Relaxed structures from a DFT study of the reaction As (adatom) + Ge (top layer) → As (top layer) + Ge (adatom) (an adatom's exchange into the top layer) on clean Ge(001)-2×1

They can include metastable forms and reference structures, such as a clean host or a free molecule. Learned potentials proposed many of the starting structures, and made any amorphous part.

A slab (AsGe112H32, net moment 1 μB), relaxed in r2SCAN+rVV10 with the first 64 atoms held:
145
Lattice="16.001 0 0 0 16.001 0 0 0 25" pbc="T T F"
H 2 0.829 6
H 6 0.829 6
H 10.001 0.829 6
H 14.001 0.829 6
H 2 3.171 6
H 6 3.171 6
H 10.001 3.171 6
H 14.001 3.171 6
H 2 4.829 6
H 6 4.829 6
H 10.001 4.829 6
H 14.001 4.829 6
H 2 7.171 6
H 6 7.171 6
H 10.001 7.171 6
H 14.001 7.171 6
H 2 8.83 6
H 6 8.83 6
H 10.001 8.83 6
H 14.001 8.83 6
H 2 11.172 6
H 6 11.172 6
H 10.001 11.172 6
H 14.001 11.172 6
H 2 12.83 6
H 6 12.83 6
H 10.001 12.83 6
H 14.001 12.83 6
H 2 15.172 6
H 6 15.172 6
H 10.001 15.172 6
H 14.001 15.172 6
Ge 2 2 7
Ge 6 2 7
Ge 10.001 2 7
Ge 14.001 2 7
Ge 2 6 7
Ge 6 6 7
Ge 10.001 6 7
Ge 14.001 6 7
Ge 2 10.001 7
Ge 6 10.001 7
Ge 10.001 10.001 7
Ge 14.001 10.001 7
Ge 2 14.001 7
Ge 6 14.001 7
Ge 10.001 14.001 7
Ge 14.001 14.001 7
Ge 0 2 8.414
Ge 4 2 8.414
Ge 8.001 2 8.414
Ge 12.001 2 8.414
Ge 0 6 8.414
Ge 4 6 8.414
Ge 8.001 6 8.414
Ge 12.001 6 8.414
Ge 0 10.001 8.414
Ge 4 10.001 8.414
Ge 8.001 10.001 8.414
Ge 12.001 10.001 8.414
Ge 0 14.001 8.414
Ge 4 14.001 8.414
Ge 8.001 14.001 8.414
Ge 12.001 14.001 8.414
Ge 4.053 0.002 9.834
Ge 7.975 0.004 9.837
Ge 12.062 -0.001 9.821
Ge 15.997 0.004 9.835
Ge 4.01 4 9.819
Ge 7.962 3.988 9.801
Ge 12.016 3.998 9.819
Ge 15.94 3.998 9.824
Ge 4.038 7.998 9.825
Ge 8.006 8.011 9.807
Ge 12.063 8.002 9.82
Ge 15.976 8.006 9.824
Ge 4.012 11.999 9.827
Ge 7.934 11.999 9.829
Ge 12.017 12.001 9.823
Ge 15.954 11.995 9.838
Ge 10.031 0 11.144
Ge 9.974 3.995 11.141
Ge 10.035 8.001 11.147
Ge 9.97 12.002 11.142
Ge 2.035 0.027 11.183
Ge 1.972 3.983 11.153
Ge 2.008 8.015 11.166
Ge 1.988 11.993 11.179
Ge 14.028 -0.001 11.324
Ge 6 3.956 11.273
Ge 13.965 3.991 11.322
Ge 6.04 8.03 11.273
Ge 14.02 8.004 11.331
Ge 5.961 12.007 11.34
Ge 13.973 12.002 11.33
Ge 6.01 0.015 11.354
Ge 10.001 2 12.537
Ge 1.816 5.998 12.509
Ge 9.979 5.996 12.529
Ge 10.002 10.003 12.534
Ge 1.997 14.008 12.545
Ge 9.998 14 12.533
Ge 2.032 2.023 12.592
Ge 6.111 5.992 12.628
Ge 2.001 9.989 12.591
Ge 5.972 2.021 12.832
Ge 14.006 1.992 12.784
Ge 13.962 5.992 12.771
Ge 6.014 9.989 12.793
Ge 14 10.008 12.792
Ge 5.991 14.006 12.809
Ge 14.003 14.003 12.79
Ge 3.96 5.964 13.76
Ge 11.92 1.868 14.125
Ge 0.077 2.143 14.129
Ge 8.084 2.136 14.127
Ge 8.071 5.867 14.134
Ge 11.889 6.121 14.114
Ge 11.914 9.869 14.128
Ge 0.085 10.106 14.129
Ge 8.093 10.135 14.13
Ge 0.086 13.884 14.136
Ge 8.089 13.876 14.131
Ge 11.914 14.13 14.125
Ge 3.901 14.163 14.148
Ge 3.892 1.987 14.227
Ge 0.001 5.857 14.151
Ge 3.949 9.927 14.199
Ge 0.984 0.019 14.916
Ge 8.988 0.007 14.914
Ge 11.005 3.991 14.913
Ge 8.975 8 14.909
Ge 11.015 12 14.913
Ge 2.955 12.046 14.965
Ge 2.967 4.12 15.233
Ge 3.025 7.839 15.237
Ge 0.541 7.976 15.278
Ge 11.378 0 15.737
Ge 8.607 3.997 15.75
Ge 11.367 7.99 15.735
Ge 0.567 11.995 15.734
Ge 8.624 12.006 15.746
Ge 3.356 0.035 15.766
Ge 0.485 4.011 15.776
As 4.286 5.984 16.229

A slab (AsGe112H32, net moment 1 μB), relaxed in r2SCAN+rVV10 with the first 64 atoms held:
145
Lattice="16.001 0 0 0 16.001 0 0 0 25" pbc="T T F"
H 2 0.829 6
H 6 0.829 6
H 10.001 0.829 6
H 14.001 0.829 6
H 2 3.171 6
H 6 3.171 6
H 10.001 3.171 6
H 14.001 3.171 6
H 2 4.829 6
H 6 4.829 6
H 10.001 4.829 6
H 14.001 4.829 6
H 2 7.171 6
H 6 7.171 6
H 10.001 7.171 6
H 14.001 7.171 6
H 2 8.83 6
H 6 8.83 6
H 10.001 8.83 6
H 14.001 8.83 6
H 2 11.172 6
H 6 11.172 6
H 10.001 11.172 6
H 14.001 11.172 6
H 2 12.83 6
H 6 12.83 6
H 10.001 12.83 6
H 14.001 12.83 6
H 2 15.172 6
H 6 15.172 6
H 10.001 15.172 6
H 14.001 15.172 6
Ge 2 2 7
Ge 6 2 7
Ge 10.001 2 7
Ge 14.001 2 7
Ge 2 6 7
Ge 6 6 7
Ge 10.001 6 7
Ge 14.001 6 7
Ge 2 10.001 7
Ge 6 10.001 7
Ge 10.001 10.001 7
Ge 14.001 10.001 7
Ge 2 14.001 7
Ge 6 14.001 7
Ge 10.001 14.001 7
Ge 14.001 14.001 7
Ge 0 2 8.414
Ge 4 2 8.414
Ge 8.001 2 8.414
Ge 12.001 2 8.414
Ge 0 6 8.414
Ge 4 6 8.414
Ge 8.001 6 8.414
Ge 12.001 6 8.414
Ge 0 10.001 8.414
Ge 4 10.001 8.414
Ge 8.001 10.001 8.414
Ge 12.001 10.001 8.414
Ge 0 14.001 8.414
Ge 4 14.001 8.414
Ge 8.001 14.001 8.414
Ge 12.001 14.001 8.414
Ge 15.987 0 9.823
Ge 4.014 4 9.827
Ge 7.964 4 9.832
Ge 12.01 4 9.832
Ge 15.933 4.001 9.828
Ge 4.059 8.002 9.82
Ge 7.987 8.006 9.815
Ge 12.063 8.004 9.82
Ge 15.987 8.001 9.824
Ge 4.015 12 9.827
Ge 7.94 12.001 9.825
Ge 12.013 12 9.826
Ge 15.938 12.001 9.823
Ge 4.059 15.999 9.82
Ge 7.986 15.996 9.815
Ge 12.063 15.998 9.82
Ge 2.032 0 11.144
Ge 1.967 3.999 11.145
Ge 2.032 8 11.144
Ge 10.026 8.008 11.13
Ge 1.968 12 11.144
Ge 10.026 15.995 11.131
Ge 9.981 3.999 11.186
Ge 9.969 12 11.153
Ge 14.031 0.001 11.326
Ge 5.986 4 11.319
Ge 13.967 4 11.341
Ge 6.03 8.01 11.317
Ge 14.03 7.998 11.327
Ge 5.975 12.001 11.333
Ge 13.973 12 11.328
Ge 6.03 15.99 11.316
Ge 2 1.999 12.535
Ge 10.041 1.97 12.538
Ge 2.001 6 12.534
Ge 10.04 6.03 12.534
Ge 2.003 10 12.534
Ge 10.013 9.995 12.533
Ge 2.004 14 12.532
Ge 10.012 14.006 12.529
Ge 5.979 1.992 12.767
Ge 13.996 1.989 12.798
Ge 5.979 6.007 12.77
Ge 13.995 6.009 12.801
Ge 6.004 9.999 12.793
Ge 14.008 10 12.786
Ge 6.004 14.002 12.795
Ge 14.008 14.001 12.786
Ge 3.911 1.87 14.131
Ge 11.907 1.854 14.128
Ge 8.082 1.978 14.081
Ge 0.085 2.129 14.128
Ge 0.086 5.869 14.129
Ge 8.086 6.027 14.078
Ge 3.91 6.134 14.133
Ge 11.902 6.149 14.128
Ge 3.917 9.872 14.129
Ge 11.926 9.872 14.13
Ge 0.09 10.128 14.128
Ge 8.097 10.15 14.127
Ge 0.092 13.871 14.127
Ge 8.099 13.856 14.126
Ge 3.915 14.133 14.129
Ge 11.924 14.133 14.127
Ge 0.989 0.001 14.915
Ge 3.014 4.002 14.917
Ge 0.989 7.997 14.916
Ge 3.017 12.003 14.914
Ge 11.017 12.003 14.902
Ge 9.055 8.077 14.968
Ge 9.054 15.931 14.968
Ge 8.876 4.002 15.186
Ge 11.354 4 15.196
Ge 3.38 -0.001 15.746
Ge 0.623 3.998 15.744
Ge 3.381 8.005 15.747
Ge 0.627 12 15.742
Ge 8.632 12.003 15.744
Ge 11.445 8.01 15.771
Ge 11.446 15.993 15.77
As 10.074 3.958 17.286

A slab (AsGe112H32, net moment 1 μB), relaxed in r2SCAN+rVV10 with the first 64 atoms held:
145
Lattice="16.001 0 0 0 16.001 0 0 0 25" pbc="T T F"
H 2 0.829 6
H 6 0.829 6
H 10.001 0.829 6
H 14.001 0.829 6
H 2 3.171 6
H 6 3.171 6
H 10.001 3.171 6
H 14.001 3.171 6
H 2 4.829 6
H 6 4.829 6
H 10.001 4.829 6
H 14.001 4.829 6
H 2 7.171 6
H 6 7.171 6
H 10.001 7.171 6
H 14.001 7.171 6
H 2 8.83 6
H 6 8.83 6
H 10.001 8.83 6
H 14.001 8.83 6
H 2 11.172 6
H 6 11.172 6
H 10.001 11.172 6
H 14.001 11.172 6
H 2 12.83 6
H 6 12.83 6
H 10.001 12.83 6
H 14.001 12.83 6
H 2 15.172 6
H 6 15.172 6
H 10.001 15.172 6
H 14.001 15.172 6
Ge 2 2 7
Ge 6 2 7
Ge 10.001 2 7
Ge 14.001 2 7
Ge 2 6 7
Ge 6 6 7
Ge 10.001 6 7
Ge 14.001 6 7
Ge 2 10.001 7
Ge 6 10.001 7
Ge 10.001 10.001 7
Ge 14.001 10.001 7
Ge 2 14.001 7
Ge 6 14.001 7
Ge 10.001 14.001 7
Ge 14.001 14.001 7
Ge 0 2 8.414
Ge 4 2 8.414
Ge 8.001 2 8.414
Ge 12.001 2 8.414
Ge 0 6 8.414
Ge 4 6 8.414
Ge 8.001 6 8.414
Ge 12.001 6 8.414
Ge 0 10.001 8.414
Ge 4 10.001 8.414
Ge 8.001 10.001 8.414
Ge 12.001 10.001 8.414
Ge 0 14.001 8.414
Ge 4 14.001 8.414
Ge 8.001 14.001 8.414
Ge 12.001 14.001 8.414
Ge 15.939 0.001 9.821
Ge 4.066 4.002 9.828
Ge 7.988 4.002 9.827
Ge 12.047 4.006 9.838
Ge 15.984 4 9.823
Ge 3.995 7.99 9.806
Ge 7.962 8.003 9.824
Ge 12.026 7.995 9.823
Ge 15.939 7.999 9.821
Ge 4.038 12.013 9.801
Ge 7.991 12.001 9.819
Ge 12.062 12.002 9.824
Ge 15.985 12.003 9.819
Ge 4.026 15.997 9.837
Ge 7.948 15.998 9.834
Ge 12.003 15.997 9.836
Ge 1.97 0 11.143
Ge 2.03 3.998 11.142
Ge 1.966 7.998 11.147
Ge 2.026 12.004 11.141
Ge 10.012 4.01 11.178
Ge 9.993 7.986 11.165
Ge 10.029 12.019 11.154
Ge 9.965 15.975 11.184
Ge 13.974 0.002 11.324
Ge 6.039 3.994 11.339
Ge 14.028 3.999 11.33
Ge 5.961 7.971 11.273
Ge 13.982 7.997 11.332
Ge 6.001 12.045 11.272
Ge 14.036 12.01 11.322
Ge 5.99 15.986 11.354
Ge 2.002 2 12.532
Ge 10.004 1.996 12.544
Ge 1.998 5.996 12.534
Ge 2.022 10.003 12.528
Ge 10.188 10.004 12.508
Ge 1.999 14.001 12.536
Ge 10.001 6.013 12.589
Ge 5.891 10.009 12.627
Ge 9.968 13.979 12.594
Ge 6.009 1.995 12.808
Ge 13.999 1.998 12.791
Ge 5.987 6.012 12.792
Ge 14 5.993 12.795
Ge 14.04 10.008 12.773
Ge 6.028 13.98 12.831
Ge 13.996 14.009 12.784
Ge 8.044 10.037 13.758
Ge 8.099 1.84 14.146
Ge 0.087 1.872 14.126
Ge 3.912 2.125 14.13
Ge 11.914 2.115 14.135
Ge 3.908 5.865 14.129
Ge 11.914 5.896 14.133
Ge 0.088 6.133 14.129
Ge 0.114 9.88 14.114
Ge 3.931 10.133 14.132
Ge 3.916 13.865 14.126
Ge 11.925 13.856 14.132
Ge 0.081 14.134 14.125
Ge 8.053 6.074 14.196
Ge 11.999 10.139 14.154
Ge 8.108 14.015 14.228
Ge 0.985 4.001 14.916
Ge 3.026 8.001 14.907
Ge 0.996 12.011 14.915
Ge 3.012 15.994 14.914
Ge 11.016 15.979 14.912
Ge 9.046 3.955 14.964
Ge 8.975 8.162 15.238
Ge 9.033 11.88 15.231
Ge 11.46 8.023 15.292
Ge 0.622 0.001 15.738
Ge 3.378 3.995 15.746
Ge 11.434 4.003 15.736
Ge 0.636 8.012 15.735
Ge 3.394 12.003 15.748
Ge 11.515 11.987 15.777
Ge 8.646 15.968 15.763
As 7.711 10.016 16.227

A slab (AsGe112H32, net moment 1 μB), relaxed in r2SCAN+rVV10 with the first 64 atoms held:
145
Lattice="16.001 0 0 0 16.001 0 0 0 25" pbc="T T F"
H 2 0.829 6
H 6 0.829 6
H 10.001 0.829 6
H 14.001 0.829 6
H 2 3.171 6
H 6 3.171 6
H 10.001 3.171 6
H 14.001 3.171 6
H 2 4.829 6
H 6 4.829 6
H 10.001 4.829 6
H 14.001 4.829 6
H 2 7.171 6
H 6 7.171 6
H 10.001 7.171 6
H 14.001 7.171 6
H 2 8.83 6
H 6 8.83 6
H 10.001 8.83 6
H 14.001 8.83 6
H 2 11.172 6
H 6 11.172 6
H 10.001 11.172 6
H 14.001 11.172 6
H 2 12.83 6
H 6 12.83 6
H 10.001 12.83 6
H 14.001 12.83 6
H 2 15.172 6
H 6 15.172 6
H 10.001 15.172 6
H 14.001 15.172 6
Ge 2 2 7
Ge 6 2 7
Ge 10.001 2 7
Ge 14.001 2 7
Ge 2 6 7
Ge 6 6 7
Ge 10.001 6 7
Ge 14.001 6 7
Ge 2 10.001 7
Ge 6 10.001 7
Ge 10.001 10.001 7
Ge 14.001 10.001 7
Ge 2 14.001 7
Ge 6 14.001 7
Ge 10.001 14.001 7
Ge 14.001 14.001 7
Ge 0 2 8.414
Ge 4 2 8.414
Ge 8.001 2 8.414
Ge 12.001 2 8.414
Ge 0 6 8.414
Ge 4 6 8.414
Ge 8.001 6 8.414
Ge 12.001 6 8.414
Ge 0 10.001 8.414
Ge 4 10.001 8.414
Ge 8.001 10.001 8.414
Ge 12.001 10.001 8.414
Ge 0 14.001 8.414
Ge 4 14.001 8.414
Ge 8.001 14.001 8.414
Ge 12.001 14.001 8.414
Ge 7.939 0.005 9.821
Ge 12.016 0.003 9.818
Ge 15.958 0.007 9.809
Ge 4.055 3.999 9.821
Ge 7.992 3.995 9.829
Ge 12.044 3.999 9.837
Ge 15.966 3.999 9.838
Ge 4.021 8.002 9.831
Ge 7.966 8.006 9.831
Ge 12.03 8 9.824
Ge 15.936 8.002 9.83
Ge 4.047 12.001 9.816
Ge 7.962 11.996 9.809
Ge 12.043 12 9.82
Ge 15.989 11.993 9.817
Ge 4.025 15.999 9.83
Ge 1.976 0.001 11.144
Ge 9.973 0.028 11.138
Ge 2.024 3.998 11.142
Ge 1.971 7.997 11.147
Ge 2.025 12 11.148
Ge 9.995 11.992 11.126
Ge 10.017 3.985 11.184
Ge 10.003 7.996 11.16
Ge 13.994 0.033 11.292
Ge 6.027 3.988 11.317
Ge 5.996 8.008 11.329
Ge 6.007 12.011 11.314
Ge 14.025 11.972 11.304
Ge 5.983 15.997 11.343
Ge 14.003 4.003 11.361
Ge 13.973 7.994 11.352
Ge 2.005 1.999 12.534
Ge 1.998 5.996 12.536
Ge 10.064 6.001 12.548
Ge 2.002 9.999 12.535
Ge 10.058 10.012 12.526
Ge 1.992 14.002 12.536
Ge 9.86 14.007 12.452
Ge 10.039 1.982 12.587
Ge 14.073 14.005 12.678
Ge 6.018 2.002 12.798
Ge 13.987 1.987 12.822
Ge 5.985 5.996 12.768
Ge 13.963 6.001 12.836
Ge 5.987 10.018 12.78
Ge 13.989 10.008 12.819
Ge 6.004 13.987 12.8
Ge 11.896 14.003 13.796
Ge 0.092 1.869 14.126
Ge 3.921 2.133 14.125
Ge 3.913 5.869 14.13
Ge 8.073 5.987 14.113
Ge 0.08 6.128 14.126
Ge 0.088 9.866 14.131
Ge 3.911 10.14 14.14
Ge 8.12 10.12 14.057
Ge 3.908 13.875 14.124
Ge 0.077 14.131 14.135
Ge 8.105 14.059 14.136
Ge 8.095 1.802 14.15
Ge 11.91 2.055 14.205
Ge 11.875 5.991 14.197
Ge 11.889 9.908 14.174
Ge 3.015 0.005 14.915
Ge 9.087 3.905 14.928
Ge 0.985 4.001 14.916
Ge 3.02 8.002 14.915
Ge 0.977 11.998 14.916
Ge 9.102 8.044 14.959
Ge 11.136 12.071 15.217
Ge 11.074 15.913 15.223
As 8.623 12.05 15.512
Ge 0.617 0.003 15.746
Ge 3.379 3.998 15.743
Ge 11.441 4.016 15.731
Ge 0.631 7.994 15.742
Ge 11.46 7.971 15.737
Ge 3.368 12.016 15.748
Ge 8.548 15.912 15.779
Ge 12.186 14 16.426
